Relaxed crystal structures

Zn(IO3)(OH) (Cc), relaxed in r2SCAN+D4:
{"group": "Cc", "cell": {"a": 5.548, "b": 11.278, "c": 6.284, "beta": 96.55}, "sites": [["Zn", "4a", 0, 0.044, 0], ["H", "4a", 0.2019, 0.4394, 0.7514], ["I", "4a", 0.38, 0.1825, 0.721], ["O", "4a", 0.1471, 0.3424, 0.4044], ["O", "4a", 0.1504, 0.1918, 0.9071], ["O", "4a", 0.3224, 0.0313, 0.6262], ["O", "4a", 0.3769, 0.4325, 0.7786]]}

Zn(IO3)2 (P21), relaxed in r2SCAN+D4:
{"group": "P2_1", "cell": {"a": 10.861, "b": 5.029, "c": 5.486, "beta": 119.78}, "sites": [["Zn", "2a", 0.7449, 0.08, 0.0131], ["I", "2a", 0.9316, 0.0168, 0.6937], ["I", "2a", 0.4006, 0.0034, 0.6332], ["O", "2a", 0.8752, 0.8435, 0.3624], ["O", "2a", 0.0802, 0.8022, 0.9182], ["O", "2a", 0.8044, 0.8575, 0.7735], ["O", "2a", 0.3957, 0.8181, 0.343], ["O", "2a", 0.5658, 0.8674, 0.9149], ["O", "2a", 0.2767, 0.7989, 0.6846]]}

I2O5 (Cc), relaxed in r2SCAN+D4:
{"group": "Cc", "cell": {"a": 11.882, "b": 6.757, "c": 5.707, "beta": 96.31}, "sites": [["I", "4a", 0.1343, 0.2428, 0.067], ["I", "4a", 0.8507, 0.3284, 1.1953], ["O", "4a", -0.0241, 0.1637, 0.2079], ["O", "4a", 0.1704, 0.4145, 0.2961], ["O", "4a", 0.1791, 0.0157, 0.2187], ["O", "4a", 0.9227, 0.5343, 0.3479], ["O", "4a", 0.7983, 0.7765, -0.0281]]}

IO2 (Fdd2), relaxed in r2SCAN+D4:
{"group": "Fdd2", "cell": {"a": 6.428, "b": 8.967, "c": 15.545}, "sites": [["I", "8a", 0, 0, 0], ["I", "8a", 0, 0, 0.5838], ["O", "16b", 0.3084, 0.0711, 0.997], ["O", "16b", 0.9494, 0.1523, 0.9277]]}

I2O5 (Pc), relaxed in r2SCAN+D4:
{"group": "Pc", "cell": {"a": 6.777, "b": 5.933, "c": 6.438, "beta": 121.75}, "sites": [["I", "2a", 0, 0.7117, 0], ["I", "2a", 0.5538, 0.8595, 0.1208], ["O", "2a", 0.302, 0.6539, -0.0027], ["O", "2a", 0.9016, 0.9087, 0.7482], ["O", "2a", 0.9112, 0.446, 0.8512], ["O", "2a", 0.3918, 0.0836, 0.9148], ["O", "2a", 0.647, 0.7457, 0.9161]]}
